Relaxed structures: Fd-3m ZnCr2O4(111) on P63/mmc MoSe2(0001)

2 cells of ZnCr2O4(111) on 6 of MoSe2(0001), with [10-1] along [1-100]; the film is strained by −2.0% and −2.8% in the plane and +1.7% along its normal. The learned potential PET-MAD placed the film on the substrate, for up to three pairs of terminations. DFT then relaxed up to 6 Å on each side of the interface, with the rest of the substrate held and the rest of the film rigid, and the same atoms of each slab alone.

The interface (32 Cr, 24 Mo, 64 O, 48 Se and 16 Zn atoms), relaxed in r2SCAN+rVV10:
184
Lattice="0 5.733 0 -9.9299 0 0 0 0 60.48" pbc="T T F"
Se -8.27 0.955 6.846
Se -4.96 0.955 6.846
Se -1.65 0.955 6.846
Se -9.925 3.822 6.846
Se -6.615 3.822 6.846
Se -3.305 3.822 6.846
Mo -9.927 1.91 8.501
Mo -6.617 1.91 8.501
Mo -3.307 1.91 8.501
Mo -8.272 4.777 8.501
Mo -4.962 4.777 8.501
Mo -1.652 4.777 8.501
Se -8.273 0.954 10.15
Se -4.963 0.954 10.15
Se -1.653 0.954 10.15
Se -9.928 3.821 10.15
Se -6.617 3.821 10.15
Se -3.308 3.821 10.15
Se -6.62 1.911 13.434
Se -3.31 1.911 13.434
Se 0 1.911 13.434
Se -8.275 4.777 13.434
Se -4.965 4.777 13.434
Se -1.655 4.777 13.434
Mo -8.275 0.956 15.094
Mo -4.965 0.956 15.094
Mo -1.655 0.956 15.094
Mo -6.62 3.822 15.094
Mo -3.31 3.822 15.094
Mo 0 3.822 15.094
Se -6.62 1.911 16.753
Se -3.31 1.911 16.753
Se 0 1.911 16.753
Se -8.275 4.777 16.753
Se -4.965 4.777 16.753
Se -1.655 4.777 16.753
Se -8.275 0.956 19.997
Se -4.965 0.956 19.997
Se -1.655 0.956 19.997
Se -6.62 3.822 19.997
Se -3.31 3.822 19.997
Se 0 3.822 19.997
Mo -6.62 1.911 21.657
Mo -3.31 1.911 21.657
Mo 0 1.911 21.657
Mo -8.275 4.777 21.657
Mo -4.965 4.777 21.657
Mo -1.655 4.777 21.657
Se -8.275 0.956 23.316
Se -4.965 0.956 23.316
Se -1.655 0.956 23.316
Se -6.62 3.822 23.316
Se -3.31 3.822 23.316
Se 0 3.822 23.316
Se -6.616 1.901 26.55
Se -9.92 1.902 26.555
Se -3.313 1.902 26.552
Se -8.268 4.752 26.558
Se -4.965 4.755 26.56
Se -1.65 4.766 26.559
Mo -8.259 0.933 28.203
Mo -4.971 0.937 28.204
Mo -1.654 0.953 28.205
Mo -9.924 3.811 28.221
Mo -6.616 3.801 28.224
Mo -3.306 3.809 28.217
Se -9.901 1.882 29.848
Se -6.617 1.888 29.875
Se -3.33 1.884 29.853
Se -8.271 4.764 29.878
Se -4.957 4.763 29.88
Se -1.653 4.793 29.857
O -1.616 2.774 31.951
Cr -2.743 3.598 33.038
Zn -0.229 2.376 33.082
Zn -4.687 0.825 33.843
O -3.679 5.014 34.146
O -6.467 0.821 34.248
O -3.723 2.426 34.2
O -8.794 2.087 34.262
O -1.395 3.752 34.347
O -1.278 0.924 34.412
O -6.306 3.765 34.353
Cr -7.16 2.297 35.287
Cr -4.663 3.741 35.358
Cr -7.044 5.171 35.393
Cr -2.136 5.195 35.402
Cr -9.629 0.974 35.522
Cr -2.164 2.313 35.462
O -7.943 0.849 36.456
O -5.57 2.434 36.534
O -7.829 3.728 36.539
O -3.018 3.759 36.464
O -2.886 0.868 36.587
O -5.549 5.053 36.565
O -0.597 5.301 36.621
O -0.602 2.201 36.652
Zn -4.683 0.905 37.3
Zn -9.584 3.773 37.296
Cr -6.333 3.726 37.827
Cr -1.372 0.865 37.875
Zn -7.976 0.877 38.4
Zn -3.019 3.746 38.403
O -9.783 0.907 39.117
O -2.095 2.194 39.111
O -7.101 2.436 39.143
O -4.818 3.773 39.117
O -7.059 5.06 39.111
O -2.136 5.303 39.143
O -4.665 0.905 39.235
O -9.63 3.772 39.235
Cr -3.014 0.898 40.293
Cr -5.497 2.33 40.295
Cr -0.531 2.33 40.293
Cr -7.979 3.764 40.293
Cr -5.496 5.197 40.293
Cr -0.532 5.197 40.295
O -1.364 0.889 41.352
O -3.892 2.225 41.444
O -6.328 3.756 41.352
O -8.857 5.091 41.444
O -6.176 0.887 41.471
O -8.898 2.467 41.476
O -1.211 3.754 41.471
O -3.933 5.334 41.476
Zn -7.974 0.917 42.168
Zn -3.009 3.783 42.168
Cr -4.656 0.919 42.734
Cr -9.621 3.786 42.734
Zn -1.338 0.924 43.3
Zn -6.303 3.79 43.3
O -3.136 0.953 43.997
O -5.378 2.24 43.991
O -0.454 2.482 44.024
O -8.101 3.819 43.997
O -0.413 5.106 43.991
O -5.419 5.348 44.024
O -7.948 0.951 44.116
O -2.983 3.817 44.116
Cr -6.297 0.944 45.173
Cr -8.781 2.376 45.175
Cr -3.815 2.376 45.174
Cr -1.332 3.81 45.173
Cr -8.78 5.243 45.174
Cr -3.816 5.242 45.175
O -4.647 0.935 46.232
O -9.612 3.802 46.232
O -7.176 2.271 46.324
O -2.211 5.137 46.324
O -9.459 0.933 46.351
O -2.252 2.513 46.356
O -4.494 3.8 46.351
O -7.217 5.38 46.356
Zn -1.323 0.958 47.073
Zn -6.297 3.832 47.087
Cr -2.98 3.825 47.582
Cr -7.96 0.99 47.654
Zn -4.721 0.876 48.177
Zn -9.618 3.77 48.16
O -3.736 2.434 48.741
O -3.805 5.06 48.849
O -8.707 2.267 48.93
O -1.48 3.817 48.9
O -8.808 5.371 48.863
O -6.465 0.914 48.976
O -1.308 0.906 49.037
O -6.304 3.834 49.088
Cr -4.632 3.617 49.941
Cr -2.202 2.356 49.968
Cr -7.314 5.183 50.028
Cr -9.613 0.985 50.11
Cr -2.272 5.217 50.064
Cr -7.092 2.317 50.341
O -3 0.942 51.03
O -3.069 3.756 51.033
O -7.994 0.86 51.12
O -7.824 3.829 51.218
O -0.637 2.26 51.289
O -5.449 2.562 51.256
O -0.714 5.421 51.433
Zn -9.614 3.862 51.605
Cr -1.648 1.029 52.388
Zn -4.062 2.156 52.422
O -2.704 1.706 53.634

The strained slab of Fd-3m ZnCr2O4(111) alone (32 Cr, 64 O and 16 Zn atoms), relaxed in r2SCAN+rVV10:
112
Lattice="0 5.733 0 -9.9299 0 0 0 0 35.84" pbc="T T F"
O -1.578 2.831 7.061
Cr -2.701 3.53 8.207
Zn -0.238 2.38 8.251
Zn -4.68 0.775 9.11
O -3.666 4.956 9.325
O -6.471 0.777 9.442
O -8.801 2.042 9.428
O -3.715 2.381 9.389
O -6.306 3.723 9.545
O -1.375 3.704 9.54
O -1.281 0.886 9.588
Cr -7.168 2.256 10.474
Cr -4.659 3.694 10.542
Cr -2.16 2.272 10.649
Cr -7.049 5.126 10.588
Cr -2.13 5.151 10.584
Cr -9.633 0.936 10.695
O -7.951 0.807 11.643
O -5.571 2.388 11.722
O -7.834 3.687 11.73
O -3.013 3.716 11.651
O -5.547 5.008 11.75
O -2.887 0.824 11.769
O -0.599 2.157 11.838
O -0.593 5.263 11.805
Zn -4.682 0.862 12.489
Zn -9.589 3.732 12.484
Cr -6.334 3.683 13.013
Cr -1.373 0.822 13.06
Zn -7.979 0.835 13.586
Zn -3.021 3.705 13.59
O -9.785 0.865 14.303
O -2.096 2.152 14.297
O -7.103 2.394 14.33
O -4.82 3.731 14.303
O -7.061 5.018 14.297
O -2.138 5.261 14.33
O -4.667 0.863 14.422
O -9.632 3.729 14.422
Cr -3.016 0.856 15.479
Cr -5.499 2.288 15.481
Cr -0.533 2.288 15.48
Cr -7.981 3.722 15.479
Cr -5.498 5.155 15.48
Cr -0.534 5.154 15.481
O -1.366 0.847 16.538
O -6.33 3.714 16.538
O -3.894 2.183 16.63
O -8.859 5.049 16.63
O -6.178 0.845 16.657
O -8.9 2.425 16.662
O -1.213 3.712 16.657
O -3.935 5.292 16.662
Zn -7.976 0.875 17.355
Zn -3.011 3.741 17.355
Cr -4.658 0.877 17.92
Cr -9.623 3.744 17.92
Zn -1.34 0.882 18.486
Zn -6.305 3.748 18.486
O -3.138 0.911 19.184
O -5.38 2.198 19.177
O -0.456 2.44 19.21
O -8.103 3.777 19.184
O -0.415 5.064 19.177
O -5.421 5.306 19.21
O -7.95 0.909 19.302
O -2.986 3.775 19.302
Cr -6.299 0.902 20.36
Cr -8.783 2.334 20.361
Cr -3.817 2.334 20.36
Cr -1.334 3.768 20.36
Cr -8.782 5.201 20.36
Cr -3.818 5.2 20.361
O -4.649 0.893 21.419
O -9.614 3.76 21.419
O -9.461 0.891 21.538
O -7.178 2.228 21.51
O -2.254 2.471 21.542
O -4.496 3.758 21.538
O -2.213 5.095 21.51
O -7.219 5.338 21.542
Zn -1.325 0.916 22.26
Zn -6.299 3.79 22.274
Cr -7.962 0.948 22.84
Cr -2.982 3.783 22.768
Zn -9.62 3.728 23.346
Zn -4.723 0.834 23.364
O -3.738 2.392 23.927
O -3.807 5.018 24.035
O -8.81 5.329 24.049
O -8.709 2.224 24.116
O -1.482 3.775 24.086
O -6.467 0.872 24.162
O -1.31 0.864 24.223
O -6.306 3.792 24.274
Cr -4.634 3.575 25.127
Cr -2.204 2.313 25.154
Cr -7.316 5.141 25.214
Cr -2.274 5.175 25.25
Cr -9.615 0.943 25.296
Cr -7.094 2.274 25.527
O -3.002 0.9 26.216
O -3.071 3.714 26.219
O -7.996 0.818 26.307
O -5.451 2.52 26.442
O -7.826 3.787 26.404
O -0.639 2.218 26.475
O -0.716 5.378 26.619
Zn -9.616 3.82 26.791
Cr -1.65 0.987 27.574
Zn -4.064 2.114 27.608
O -2.706 1.664 28.82

The interface (32 Cr, 24 Mo, 64 O, 48 Se and 16 Zn atoms), relaxed in r2SCAN+rVV10:
184
Lattice="0 5.733 0 -9.9299 0 0 0 0 60.48" pbc="T T F"
Se -8.27 0.955 6.774
Se -4.96 0.955 6.774
Se -1.65 0.955 6.774
Se -9.925 3.822 6.774
Se -6.615 3.822 6.774
Se -3.305 3.822 6.774
Mo -9.927 1.91 8.428
Mo -6.617 1.91 8.428
Mo -3.307 1.91 8.428
Mo -8.272 4.777 8.428
Mo -4.962 4.777 8.428
Mo -1.652 4.777 8.428
Se -8.273 0.954 10.077
Se -4.963 0.954 10.077
Se -1.653 0.954 10.077
Se -9.928 3.821 10.077
Se -6.617 3.821 10.077
Se -3.308 3.821 10.077
Se -6.62 1.911 13.362
Se -3.31 1.911 13.362
Se 0 1.911 13.362
Se -8.275 4.777 13.362
Se -4.965 4.777 13.362
Se -1.655 4.777 13.362
Mo -8.275 0.956 15.021
Mo -4.965 0.956 15.021
Mo -1.655 0.956 15.021
Mo -6.62 3.822 15.021
Mo -3.31 3.822 15.021
Mo 0 3.822 15.021
Se -6.62 1.911 16.681
Se -3.31 1.911 16.681
Se 0 1.911 16.681
Se -8.275 4.777 16.681
Se -4.965 4.777 16.681
Se -1.655 4.777 16.681
Se -8.275 0.956 19.925
Se -4.965 0.956 19.925
Se -1.655 0.956 19.925
Se -6.62 3.822 19.925
Se -3.31 3.822 19.925
Se 0 3.822 19.925
Mo -6.62 1.911 21.584
Mo -3.31 1.911 21.584
Mo 0 1.911 21.584
Mo -8.275 4.777 21.584
Mo -4.965 4.777 21.584
Mo -1.655 4.777 21.584
Se -8.275 0.956 23.244
Se -4.965 0.956 23.244
Se -1.655 0.956 23.244
Se -6.62 3.822 23.244
Se -3.31 3.822 23.244
Se 0 3.822 23.244
Se -0.001 1.868 26.543
Se -6.617 1.873 26.557
Se -3.303 1.874 26.56
Se -8.271 4.716 26.555
Se -4.959 4.733 26.581
Se -1.656 4.718 26.565
Mo -8.285 0.899 28.195
Mo -4.959 0.927 28.218
Mo -1.642 0.903 28.204
Mo -9.925 3.768 28.221
Mo -6.622 3.776 28.232
Mo -3.303 3.771 28.239
Se -6.653 1.846 29.849
Se -3.276 1.846 29.864
Se -9.925 1.855 29.872
Se -8.278 4.735 29.878
Se -1.643 4.732 29.887
Se -4.963 4.768 29.883
O -4.968 2.691 31.844
Cr -5.062 4.074 32.941
Zn -5.306 1.379 33.074
Zn -1.682 4.337 33.74
O -3.554 4.34 34.102
O -5.764 5.621 34.065
O -0.791 0.157 34.213
O -0.777 2.792 34.19
O -3.463 1.478 34.286
O -5.852 2.983 34.279
O -8.369 4.357 34.325
Cr -1.725 1.479 35.237
Cr -4.215 0.035 35.348
Cr -9.253 3.007 35.346
Cr -6.735 4.365 35.327
Cr -4.222 2.903 35.382
Cr -9.264 5.681 35.352
O -0.066 1.482 36.352
O -5.055 4.352 36.415
O -2.63 0.169 36.495
O -4.891 1.462 36.542
O -2.605 2.8 36.483
O -7.611 3.06 36.509
O -7.606 5.696 36.489
O -9.872 4.338 36.584
Zn -6.702 1.507 37.215
Zn -1.784 4.355 37.249
Cr -3.351 1.502 37.776
Cr -8.309 4.381 37.796
Zn -0.038 1.521 38.31
Zn -5.003 4.388 38.348
O -4.077 2.837 39.044
O -9.042 5.704 39.044
O -4.119 0.213 39.077
O -1.836 1.55 39.051
O -9.084 3.079 39.077
O -6.801 4.417 39.051
O -6.648 1.548 39.169
O -1.683 4.415 39.169
Cr -7.479 0.107 40.227
Cr -2.515 0.107 40.228
Cr -4.997 1.541 40.227
Cr -7.48 2.973 40.228
Cr -2.514 2.974 40.227
Cr -0.032 4.408 40.227
O -3.346 1.533 41.286
O -8.312 4.399 41.286
O -0.91 0.001 41.377
O -5.916 0.244 41.41
O -8.159 1.531 41.405
O -5.875 2.868 41.377
O -0.951 3.111 41.41
O -3.194 4.397 41.405
Zn -0.027 1.56 42.102
Zn -4.992 4.426 42.102
Cr -6.639 1.563 42.667
Cr -1.674 4.429 42.667
Zn -3.321 1.567 43.233
Zn -8.286 4.434 43.233
O -2.396 0.016 43.925
O -5.119 1.596 43.931
O -7.361 2.883 43.925
O -0.154 4.463 43.931
O -7.402 0.259 43.957
O -0.002 1.594 44.049
O -2.437 3.125 43.957
O -4.966 4.461 44.049
Cr -5.799 0.153 45.108
Cr -0.833 0.153 45.107
Cr -8.28 1.587 45.107
Cr -5.798 3.019 45.107
Cr -0.834 3.019 45.108
Cr -3.315 4.454 45.107
O -6.63 1.579 46.166
O -1.665 4.445 46.166
O -4.194 0.047 46.258
O -9.2 0.29 46.29
O -1.512 1.577 46.285
O -9.159 2.914 46.258
O -4.235 3.156 46.29
O -6.477 4.443 46.285
Zn -3.311 1.602 47.002
Zn -8.28 4.471 47.022
Cr -9.927 1.606 47.528
Cr -4.978 4.493 47.569
Zn -6.511 1.615 48.087
Zn -1.613 4.487 48.116
O -8.346 1.605 48.69
O -0.682 2.939 48.783
O -3.417 4.51 48.784
O -5.707 0.05 48.865
O -0.721 0.282 48.877
O -5.697 3.178 48.853
O -3.246 1.553 48.985
O -8.323 4.488 49.001
Cr -8.97 0.281 49.948
Cr -8.963 2.953 49.921
Cr -4.083 3.073 49.929
Cr -4.117 0.178 50.02
Cr -1.551 1.66 50.001
Cr -6.574 4.485 50.205
O -9.867 1.629 50.958
O -2.462 2.994 51.007
O -7.553 0.066 51.134
O -7.562 3.181 51.121
O -4.831 4.482 51.061
O -4.784 1.639 51.202
O -2.563 0.312 51.523
Zn -6.651 1.629 51.5
Cr -3.232 1.835 52.354
Zn -2.988 4.441 52.419
O -3.294 3.06 53.626

The strained slab of Fd-3m ZnCr2O4(111) alone (32 Cr, 64 O and 16 Zn atoms), relaxed in r2SCAN+rVV10:
112
Lattice="0 5.733 0 -9.9299 0 0 0 0 35.84" pbc="T T F"
O -5.063 2.685 7.034
Cr -5.067 3.982 8.213
Zn -5.341 1.351 8.278
Zn -1.683 4.285 9.077
O -5.752 5.573 9.283
O -3.554 4.287 9.367
O -0.788 0.115 9.479
O -3.46 1.438 9.533
O -0.764 2.739 9.454
O -5.868 2.91 9.55
O -8.367 4.319 9.584
Cr -1.725 1.436 10.497
Cr -4.225 2.852 10.637
Cr -9.243 2.965 10.609
Cr -6.73 4.329 10.574
Cr -9.257 5.644 10.614
Cr -4.218 5.73 10.589
O -0.063 1.442 11.614
O -2.635 0.128 11.747
O -2.604 2.762 11.735
O -5.053 4.312 11.662
O -7.596 5.66 11.741
O -4.889 1.417 11.796
O -7.601 3.029 11.767
O -9.868 4.298 11.841
Zn -6.698 1.472 12.469
Zn -1.784 4.316 12.504
Cr -3.349 1.463 13.029
Cr -8.304 4.347 13.05
Zn -0.035 1.486 13.567
Zn -5 4.353 13.595
O -4.115 0.178 14.329
O -1.832 1.515 14.303
O -4.074 2.802 14.297
O -9.08 3.045 14.329
O -6.797 4.382 14.303
O -9.039 5.669 14.297
O -6.644 1.514 14.421
O -1.679 4.38 14.421
Cr -7.475 0.072 15.479
Cr -2.512 0.072 15.48
Cr -4.993 1.506 15.479
Cr -7.476 2.938 15.48
Cr -2.51 2.939 15.479
Cr -0.028 4.373 15.479
O -3.343 1.498 16.538
O -8.308 4.364 16.538
O -5.871 2.833 16.63
O -0.907 5.7 16.63
O -5.912 0.209 16.662
O -8.155 1.496 16.657
O -0.948 3.076 16.662
O -3.19 4.362 16.657
Zn -0.024 1.525 17.354
Zn -4.989 4.392 17.354
Cr -6.635 1.528 17.92
Cr -1.67 4.394 17.92
Zn -3.317 1.532 18.486
Zn -8.282 4.399 18.486
O -7.398 0.224 19.21
O -5.115 1.561 19.183
O -7.357 2.848 19.177
O -2.433 3.09 19.21
O -0.15 4.428 19.183
O -2.392 5.715 19.177
O -9.928 1.559 19.302
O -4.963 4.426 19.302
Cr -5.795 0.118 20.361
Cr -0.829 0.118 20.36
Cr -8.276 1.552 20.359
Cr -5.794 2.985 20.36
Cr -0.83 2.984 20.361
Cr -3.311 4.419 20.359
O -6.626 1.544 21.418
O -1.661 4.41 21.418
O -4.19 0.012 21.51
O -9.196 0.255 21.542
O -1.508 1.542 21.537
O -9.155 2.879 21.51
O -4.231 3.121 21.542
O -6.473 4.408 21.537
Zn -3.307 1.567 22.254
Zn -8.276 4.436 22.274
Cr -9.923 1.571 22.78
Cr -4.974 4.458 22.821
Zn -6.508 1.58 23.34
Zn -1.609 4.452 23.368
O -8.342 1.57 23.942
O -0.678 2.904 24.036
O -3.413 4.476 24.036
O -5.703 0.016 24.117
O -0.717 0.247 24.129
O -5.693 3.144 24.105
O -3.242 1.518 24.237
O -8.319 4.454 24.253
Cr -8.966 0.246 25.201
Cr -8.959 2.918 25.173
Cr -4.08 3.038 25.181
Cr -4.114 0.143 25.272
Cr -1.547 1.625 25.253
Cr -6.57 4.45 25.457
O -9.863 1.594 26.211
O -2.458 2.959 26.259
O -4.827 4.447 26.314
O -7.549 0.031 26.387
O -7.559 3.146 26.373
O -4.78 1.605 26.455
O -2.559 0.277 26.776
Zn -6.647 1.594 26.752
Cr -3.228 1.8 27.606
Zn -2.984 4.406 27.671
O -3.291 3.025 28.878
